Relaxed structures from a DFT study of these cases:
- a 2-atom In cluster on Cu(100)
- a single In adatom on Cu(100)
- a 3-atom In cluster on Cu(100)
- a 4-atom In cluster on Cu(100)

They can include metastable forms and reference structures, such as a clean host or a free molecule. Learned potentials proposed many of the starting structures, and made any amorphous part.

A slab (Cu80In4), relaxed in r2SCAN+rVV10 with the first 32 atoms held:
84
Lattice="10.0709 0 0 0 10.0709 0 0 0 25.6" pbc="T T F"
Cu 0 0 2
Cu 2.518 0 2
Cu 5.035 0 2
Cu 7.553 0 2
Cu 0 2.518 2
Cu 2.518 2.518 2
Cu 5.035 2.518 2
Cu 7.553 2.518 2
Cu 0 5.035 2
Cu 2.518 5.035 2
Cu 5.035 5.035 2
Cu 7.553 5.035 2
Cu 0 7.553 2
Cu 2.518 7.553 2
Cu 5.035 7.553 2
Cu 7.553 7.553 2
Cu 1.259 1.259 3.78
Cu 3.777 1.259 3.78
Cu 6.294 1.259 3.78
Cu 8.812 1.259 3.78
Cu 1.259 3.777 3.78
Cu 3.777 3.777 3.78
Cu 6.294 3.777 3.78
Cu 8.812 3.777 3.78
Cu 1.259 6.294 3.78
Cu 3.777 6.294 3.78
Cu 6.294 6.294 3.78
Cu 8.812 6.294 3.78
Cu 1.259 8.812 3.78
Cu 3.777 8.812 3.78
Cu 6.294 8.812 3.78
Cu 8.812 8.812 3.78
Cu 2.52 2.52 5.564
Cu 5.044 2.525 5.566
Cu 7.545 2.525 5.566
Cu 10.068 2.52 5.564
Cu 2.526 5.044 5.566
Cu 5.037 5.037 5.573
Cu 7.551 5.037 5.573
Cu 10.063 5.044 5.566
Cu 2.526 7.545 5.566
Cu 10.063 7.545 5.566
Cu 5.037 7.551 5.572
Cu 7.551 7.551 5.572
Cu 2.52 10.069 5.564
Cu 5.044 10.063 5.566
Cu 7.545 10.063 5.566
Cu 10.068 10.069 5.564
Cu 1.259 1.259 7.338
Cu 3.799 1.259 7.316
Cu 8.79 1.259 7.316
Cu 1.259 3.799 7.316
Cu 1.259 8.79 7.316
Cu 6.294 1.259 7.377
Cu 3.783 3.783 7.361
Cu 6.294 3.769 7.371
Cu 8.805 3.783 7.361
Cu 1.259 6.295 7.376
Cu 3.77 6.294 7.371
Cu 6.295 6.294 7.374
Cu 8.819 6.294 7.371
Cu 3.783 8.805 7.36
Cu 6.294 8.819 7.371
Cu 8.805 8.805 7.361
Cu 2.526 2.526 9.049
Cu 10.063 2.526 9.049
Cu 2.525 10.063 9.048
Cu 10.063 10.063 9.049
Cu 5.045 2.525 9.141
Cu 7.543 2.526 9.14
Cu 2.526 5.046 9.14
Cu 5.035 5.034 9.102
Cu 7.554 5.035 9.102
Cu 10.063 5.046 9.14
Cu 2.526 7.543 9.14
Cu 10.064 7.543 9.14
Cu 5.035 7.554 9.102
Cu 7.555 7.554 9.102
Cu 5.045 10.062 9.141
Cu 7.543 10.063 9.14
In 3.685 1.257 11.123
In 8.903 1.258 11.122
In 1.26 3.685 11.122
In 1.262 8.904 11.122

A slab (Cu80In4), relaxed in r2SCAN+rVV10 with the first 32 atoms held:
84
Lattice="10.0709 0 0 0 10.0709 0 0 0 25.6" pbc="T T F"
Cu 0 0 2
Cu 2.518 0 2
Cu 5.035 0 2
Cu 7.553 0 2
Cu 0 2.518 2
Cu 2.518 2.518 2
Cu 5.035 2.518 2
Cu 7.553 2.518 2
Cu 0 5.035 2
Cu 2.518 5.035 2
Cu 5.035 5.035 2
Cu 7.553 5.035 2
Cu 0 7.553 2
Cu 2.518 7.553 2
Cu 5.035 7.553 2
Cu 7.553 7.553 2
Cu 1.259 1.259 3.78
Cu 3.777 1.259 3.78
Cu 6.294 1.259 3.78
Cu 8.812 1.259 3.78
Cu 1.259 3.777 3.78
Cu 3.777 3.777 3.78
Cu 6.294 3.777 3.78
Cu 8.812 3.777 3.78
Cu 1.259 6.294 3.78
Cu 3.777 6.294 3.78
Cu 6.294 6.294 3.78
Cu 8.812 6.294 3.78
Cu 1.259 8.812 3.78
Cu 3.777 8.812 3.78
Cu 6.294 8.812 3.78
Cu 8.812 8.812 3.78
Cu 5.04 0.003 5.559
Cu 2.52 2.522 5.558
Cu 5.045 2.527 5.559
Cu 7.552 2.514 5.566
Cu 10.067 2.514 5.565
Cu 2.516 5.039 5.57
Cu 5.032 5.034 5.566
Cu 7.554 5.037 5.569
Cu 10.068 5.038 5.572
Cu 5.032 7.549 5.565
Cu 0 7.553 5.566
Cu 2.513 7.554 5.568
Cu 7.555 7.551 5.572
Cu 0.001 10.066 5.568
Cu 2.515 10.068 5.571
Cu 7.557 10.069 5.57
Cu 1.256 1.26 7.34
Cu 3.791 1.274 7.325
Cu 1.257 3.773 7.347
Cu 8.814 3.767 7.35
Cu 6.285 6.296 7.35
Cu 3.777 8.809 7.341
Cu 6.291 8.81 7.347
Cu 8.82 1.245 7.365
Cu 6.301 1.254 7.351
Cu 3.772 3.783 7.351
Cu 6.297 3.779 7.358
Cu 1.254 6.305 7.36
Cu 3.762 6.302 7.365
Cu 8.815 6.298 7.37
Cu 1.25 8.803 7.371
Cu 8.822 8.807 7.359
Cu 2.579 0.062 9.043
Cu 5.042 -0.001 9.092
Cu 7.531 0.016 9.102
Cu 0.004 2.506 9.098
Cu 2.517 2.524 9.092
Cu 5.034 2.517 9.073
Cu 7.557 2.517 9.085
Cu 2.533 5.013 9.102
Cu 5.035 5.039 9.084
Cu 7.55 5.032 9.087
Cu 10.049 4.981 9.102
Cu 7.499 7.531 9.102
Cu 5.023 7.557 9.099
Cu 0.022 0.023 9.156
Cu 10.045 7.527 9.17
Cu 2.541 7.576 9.157
In 1.268 6.039 11.109
In 8.557 8.821 11.109
In 1.7 9.253 11.213
In 0.175 7.726 13.275

A slab (Cu80In4), relaxed in r2SCAN+rVV10 with the first 32 atoms held:
84
Lattice="10.0709 0 0 0 10.0709 0 0 0 25.6" pbc="T T F"
Cu 0 0 2
Cu 2.518 0 2
Cu 5.035 0 2
Cu 7.553 0 2
Cu 0 2.518 2
Cu 2.518 2.518 2
Cu 5.035 2.518 2
Cu 7.553 2.518 2
Cu 0 5.035 2
Cu 2.518 5.035 2
Cu 5.035 5.035 2
Cu 7.553 5.035 2
Cu 0 7.553 2
Cu 2.518 7.553 2
Cu 5.035 7.553 2
Cu 7.553 7.553 2
Cu 1.259 1.259 3.78
Cu 3.777 1.259 3.78
Cu 6.294 1.259 3.78
Cu 8.812 1.259 3.78
Cu 1.259 3.777 3.78
Cu 3.777 3.777 3.78
Cu 6.294 3.777 3.78
Cu 8.812 3.777 3.78
Cu 1.259 6.294 3.78
Cu 3.777 6.294 3.78
Cu 6.294 6.294 3.78
Cu 8.812 6.294 3.78
Cu 1.259 8.812 3.78
Cu 3.777 8.812 3.78
Cu 6.294 8.812 3.78
Cu 8.812 8.812 3.78
Cu 2.521 0.004 5.565
Cu 7.554 0.001 5.564
Cu 10.069 0.003 5.57
Cu 0 2.518 5.567
Cu 2.521 2.52 5.566
Cu 5.037 2.514 5.569
Cu 7.556 2.516 5.57
Cu 0.002 5.039 5.566
Cu 2.509 5.026 5.559
Cu 5.033 5.031 5.559
Cu 7.557 5.039 5.565
Cu 2.513 7.551 5.559
Cu 5.038 7.556 5.57
Cu 7.552 7.558 5.567
Cu 10.067 7.555 5.569
Cu 5.04 10.069 5.568
Cu 1.268 1.257 7.349
Cu 6.296 3.78 7.346
Cu 8.81 3.785 7.35
Cu 3.762 6.28 7.325
Cu 6.297 6.294 7.34
Cu 1.262 8.813 7.346
Cu 3.776 8.815 7.34
Cu 6.299 1.248 7.357
Cu 3.791 1.251 7.364
Cu 8.809 1.256 7.366
Cu 1.256 3.774 7.359
Cu 3.782 3.769 7.35
Cu 1.251 6.3 7.35
Cu 8.804 6.309 7.364
Cu 6.303 8.821 7.37
Cu 8.801 8.816 7.357
Cu 4.973 7.491 9.042
Cu 0.054 0.022 9.097
Cu 0.002 2.52 9.084
Cu 2.519 2.514 9.084
Cu 5.021 2.539 9.103
Cu 7.575 2.572 9.097
Cu 2.518 5.036 9.071
Cu 5.035 5.028 9.089
Cu 7.549 5.047 9.097
Cu 10.067 5.037 9.084
Cu 0.021 7.539 9.103
Cu 2.51 7.553 9.089
Cu 2.529 10.067 9.097
Cu 7.58 0.027 9.164
Cu 7.534 7.529 9.155
Cu 5.011 10.051 9.155
In 6.289 1.514 11.106
In 9.067 8.807 11.106
In 5.866 8.384 11.199
In 7.386 9.904 13.295

A slab (Cu80In4), relaxed in RPBE with the first 32 atoms held:
84
Lattice="10.3891 0 0 0 10.3891 0 0 0 26.409" pbc="T T F"
Cu 0 0 2.063
Cu 2.598 0 2.063
Cu 5.194 0 2.063
Cu 7.792 0 2.063
Cu 0 2.598 2.063
Cu 2.598 2.598 2.063
Cu 5.194 2.598 2.063
Cu 7.792 2.598 2.063
Cu 0 5.194 2.063
Cu 2.598 5.194 2.063
Cu 5.194 5.194 2.063
Cu 7.792 5.194 2.063
Cu 0 7.792 2.063
Cu 2.598 7.792 2.063
Cu 5.194 7.792 2.063
Cu 7.792 7.792 2.063
Cu 1.299 1.299 3.9
Cu 3.896 1.299 3.9
Cu 6.493 1.299 3.9
Cu 9.091 1.299 3.9
Cu 1.299 3.896 3.9
Cu 3.896 3.896 3.9
Cu 6.493 3.896 3.9
Cu 9.091 3.896 3.9
Cu 1.299 6.493 3.9
Cu 3.896 6.493 3.9
Cu 6.493 6.493 3.9
Cu 9.091 6.493 3.9
Cu 1.299 9.091 3.9
Cu 3.896 9.091 3.9
Cu 6.493 9.091 3.9
Cu 9.091 9.091 3.9
Cu 0.001 0.001 5.738
Cu 2.597 0.001 5.738
Cu 0.001 2.597 5.738
Cu 2.597 2.597 5.738
Cu 5.2 2.604 5.74
Cu 7.786 2.604 5.739
Cu 2.603 5.2 5.74
Cu 5.194 5.195 5.743
Cu 7.792 5.195 5.743
Cu 10.383 5.2 5.74
Cu 2.603 7.786 5.739
Cu 5.194 7.792 5.743
Cu 7.792 7.792 5.743
Cu 10.383 7.786 5.739
Cu 5.2 10.383 5.74
Cu 7.786 10.383 5.739
Cu 3.907 1.299 7.548
Cu 9.08 1.299 7.548
Cu 1.299 3.907 7.548
Cu 1.299 9.079 7.548
Cu 1.299 1.299 7.585
Cu 6.494 1.299 7.597
Cu 3.896 3.896 7.589
Cu 6.494 3.891 7.587
Cu 9.091 3.896 7.589
Cu 1.298 6.493 7.597
Cu 3.89 6.494 7.587
Cu 6.493 6.494 7.59
Cu 9.096 6.493 7.587
Cu 3.896 9.091 7.589
Cu 6.493 9.096 7.587
Cu 9.091 9.091 7.589
Cu 2.602 2.603 9.361
Cu 5.205 2.605 9.4
Cu 7.783 2.605 9.4
Cu 10.385 2.603 9.361
Cu 2.605 5.204 9.399
Cu 5.195 5.196 9.362
Cu 7.791 5.195 9.363
Cu 10.382 5.204 9.4
Cu 2.604 7.781 9.401
Cu 5.194 7.792 9.363
Cu 7.791 7.792 9.362
Cu 10.381 7.782 9.401
Cu 2.603 10.385 9.361
Cu 5.206 10.383 9.4
Cu 7.783 10.382 9.4
Cu 10.384 10.385 9.36
In 3.877 1.3 11.508
In 9.108 1.299 11.509
In 1.299 3.882 11.509
In 1.296 9.111 11.504

A slab (Cu80In4), relaxed in PBEsol with the first 32 atoms held:
84
Lattice="10.08 0 0 0 10.08 0 0 0 25.623" pbc="T T F"
Cu 0 0 2.002
Cu 2.52 0 2.002
Cu 5.04 0 2.002
Cu 7.56 0 2.002
Cu 0 2.52 2.002
Cu 2.52 2.52 2.002
Cu 5.04 2.52 2.002
Cu 7.56 2.52 2.002
Cu 0 5.04 2.002
Cu 2.52 5.04 2.002
Cu 5.04 5.04 2.002
Cu 7.56 5.04 2.002
Cu 0 7.56 2.002
Cu 2.52 7.56 2.002
Cu 5.04 7.56 2.002
Cu 7.56 7.56 2.002
Cu 1.26 1.26 3.783
Cu 3.78 1.26 3.783
Cu 6.3 1.26 3.783
Cu 8.82 1.26 3.783
Cu 1.26 3.78 3.783
Cu 3.78 3.78 3.783
Cu 6.3 3.78 3.783
Cu 8.82 3.78 3.783
Cu 1.26 6.3 3.783
Cu 3.78 6.3 3.783
Cu 6.3 6.3 3.783
Cu 8.82 6.3 3.783
Cu 1.26 8.82 3.783
Cu 3.78 8.82 3.783
Cu 6.3 8.82 3.783
Cu 8.82 8.82 3.783
Cu 2.523 2.523 5.566
Cu 5.048 2.528 5.569
Cu 7.552 2.528 5.569
Cu 10.077 2.523 5.566
Cu 2.528 5.048 5.569
Cu 5.042 5.042 5.576
Cu 7.558 5.042 5.576
Cu 10.072 5.048 5.569
Cu 2.528 7.552 5.569
Cu 5.042 7.558 5.575
Cu 7.558 7.558 5.575
Cu 10.072 7.552 5.569
Cu 2.522 10.078 5.566
Cu 5.048 10.072 5.569
Cu 7.552 10.072 5.569
Cu 10.077 10.078 5.566
Cu 1.26 1.26 7.342
Cu 3.802 1.26 7.319
Cu 8.798 1.26 7.319
Cu 1.26 3.802 7.319
Cu 1.26 8.798 7.319
Cu 6.3 1.26 7.38
Cu 3.787 3.787 7.364
Cu 6.3 3.773 7.374
Cu 8.813 3.787 7.364
Cu 1.26 6.3 7.38
Cu 3.773 6.3 7.374
Cu 6.3 6.3 7.377
Cu 8.827 6.3 7.374
Cu 3.787 8.813 7.364
Cu 6.3 8.827 7.374
Cu 8.813 8.813 7.364
Cu 2.528 2.528 9.049
Cu 10.072 2.528 9.05
Cu 2.528 10.072 9.049
Cu 10.072 10.072 9.05
Cu 5.05 2.528 9.141
Cu 7.55 2.528 9.141
Cu 5.039 5.039 9.103
Cu 7.561 5.039 9.103
Cu 2.528 5.051 9.14
Cu 10.072 5.051 9.14
Cu 2.529 7.55 9.141
Cu 5.04 7.561 9.103
Cu 7.561 7.561 9.103
Cu 10.073 7.55 9.141
Cu 5.049 10.071 9.141
Cu 7.549 10.072 9.141
In 3.689 1.258 11.125
In 8.911 1.26 11.125
In 1.262 3.688 11.125
In 1.263 8.912 11.125

A slab (Cu80In4), relaxed in RPBE with the first 32 atoms held:
84
Lattice="10.3891 0 0 0 10.3891 0 0 0 26.409" pbc="T T F"
Cu 0 0 2.063
Cu 2.598 0 2.063
Cu 5.194 0 2.063
Cu 7.792 0 2.063
Cu 0 2.598 2.063
Cu 2.598 2.598 2.063
Cu 5.194 2.598 2.063
Cu 7.792 2.598 2.063
Cu 0 5.194 2.063
Cu 2.598 5.194 2.063
Cu 5.194 5.194 2.063
Cu 7.792 5.194 2.063
Cu 0 7.792 2.063
Cu 2.598 7.792 2.063
Cu 5.194 7.792 2.063
Cu 7.792 7.792 2.063
Cu 1.299 1.299 3.9
Cu 3.896 1.299 3.9
Cu 6.493 1.299 3.9
Cu 9.091 1.299 3.9
Cu 1.299 3.896 3.9
Cu 3.896 3.896 3.9
Cu 6.493 3.896 3.9
Cu 9.091 3.896 3.9
Cu 1.299 6.493 3.9
Cu 3.896 6.493 3.9
Cu 6.493 6.493 3.9
Cu 9.091 6.493 3.9
Cu 1.299 9.091 3.9
Cu 3.896 9.091 3.9
Cu 6.493 9.091 3.9
Cu 9.091 9.091 3.9
Cu 2.601 0.004 5.737
Cu 7.793 0.001 5.738
Cu 10.387 0.003 5.742
Cu 0 2.597 5.739
Cu 2.603 2.6 5.736
Cu 5.196 2.594 5.74
Cu 7.795 2.595 5.742
Cu 0.003 5.2 5.736
Cu 2.589 5.186 5.732
Cu 5.191 5.189 5.73
Cu 7.796 5.199 5.737
Cu 2.592 7.788 5.729
Cu 5.197 7.795 5.744
Cu 7.79 7.796 5.741
Cu 10.386 7.793 5.74
Cu 5.199 10.387 5.741
Cu 1.308 1.296 7.573
Cu 3.915 1.291 7.59
Cu 6.497 1.288 7.578
Cu 9.088 1.296 7.589
Cu 1.297 3.895 7.579
Cu 3.905 3.885 7.578
Cu 6.495 3.897 7.572
Cu 9.088 3.905 7.573
Cu 1.288 6.503 7.578
Cu 3.883 6.481 7.552
Cu 6.494 6.494 7.566
Cu 9.083 6.512 7.59
Cu 1.3 9.092 7.572
Cu 3.897 9.092 7.566
Cu 6.502 9.099 7.593
Cu 9.079 9.094 7.578
Cu 0.004 2.602 9.348
Cu 2.601 2.594 9.35
Cu 2.598 5.195 9.34
Cu 10.386 5.199 9.349
Cu 5.136 7.733 9.329
Cu 0.05 0.021 9.375
Cu 7.817 0.025 9.434
Cu 5.19 2.608 9.392
Cu 7.812 2.647 9.375
Cu 5.193 5.186 9.355
Cu 7.788 5.206 9.363
Cu 0.011 7.788 9.391
Cu 2.588 7.791 9.355
Cu 7.767 7.772 9.436
Cu 2.609 10.385 9.363
Cu 5.175 10.364 9.436
In 6.514 1.543 11.474
In 9.336 9.112 11.473
In 6.027 8.623 11.583
In 7.554 10.151 13.817

A slab (Cu80In4), relaxed in PBEsol with the first 32 atoms held:
84
Lattice="10.08 0 0 0 10.08 0 0 0 25.623" pbc="T T F"
Cu 0 0 2.002
Cu 2.52 0 2.002
Cu 5.04 0 2.002
Cu 7.56 0 2.002
Cu 0 2.52 2.002
Cu 2.52 2.52 2.002
Cu 5.04 2.52 2.002
Cu 7.56 2.52 2.002
Cu 0 5.04 2.002
Cu 2.52 5.04 2.002
Cu 5.04 5.04 2.002
Cu 7.56 5.04 2.002
Cu 0 7.56 2.002
Cu 2.52 7.56 2.002
Cu 5.04 7.56 2.002
Cu 7.56 7.56 2.002
Cu 1.26 1.26 3.783
Cu 3.78 1.26 3.783
Cu 6.3 1.26 3.783
Cu 8.82 1.26 3.783
Cu 1.26 3.78 3.783
Cu 3.78 3.78 3.783
Cu 6.3 3.78 3.783
Cu 8.82 3.78 3.783
Cu 1.26 6.3 3.783
Cu 3.78 6.3 3.783
Cu 6.3 6.3 3.783
Cu 8.82 6.3 3.783
Cu 1.26 8.82 3.783
Cu 3.78 8.82 3.783
Cu 6.3 8.82 3.783
Cu 8.82 8.82 3.783
Cu 2.523 0.004 5.568
Cu 7.56 0.001 5.567
Cu 10.078 0.003 5.573
Cu 0 2.52 5.57
Cu 2.523 2.522 5.569
Cu 5.041 2.517 5.572
Cu 7.563 2.518 5.573
Cu 0.002 5.043 5.569
Cu 2.511 5.031 5.562
Cu 5.037 5.036 5.562
Cu 7.564 5.043 5.568
Cu 2.516 7.557 5.562
Cu 5.043 7.563 5.573
Cu 7.558 7.564 5.571
Cu 10.076 7.561 5.572
Cu 5.044 10.079 5.571
Cu 6.301 3.783 7.349
Cu 3.766 6.286 7.328
Cu 6.303 6.3 7.344
Cu 1.263 8.822 7.349
Cu 3.78 8.823 7.344
Cu 6.304 1.249 7.36
Cu 1.269 1.259 7.353
Cu 3.795 1.252 7.367
Cu 8.817 1.258 7.369
Cu 1.257 3.777 7.362
Cu 3.785 3.772 7.354
Cu 8.818 3.789 7.353
Cu 1.252 6.306 7.354
Cu 8.812 6.315 7.367
Cu 6.308 8.829 7.373
Cu 8.809 8.825 7.36
Cu 4.978 7.498 9.043
Cu 0.054 0.022 9.098
Cu 0.002 2.522 9.085
Cu 2.521 2.516 9.084
Cu 5.026 2.541 9.104
Cu 7.582 2.574 9.098
Cu 2.521 5.041 9.072
Cu 5.04 5.033 9.09
Cu 10.076 5.042 9.084
Cu 7.556 5.052 9.098
Cu 0.021 7.546 9.104
Cu 2.513 7.56 9.09
Cu 2.531 10.076 9.098
Cu 7.586 0.026 9.165
Cu 7.54 7.535 9.156
Cu 5.015 10.06 9.155
In 6.295 1.515 11.109
In 9.075 8.815 11.109
In 5.872 8.391 11.202
In 7.393 9.913 13.299
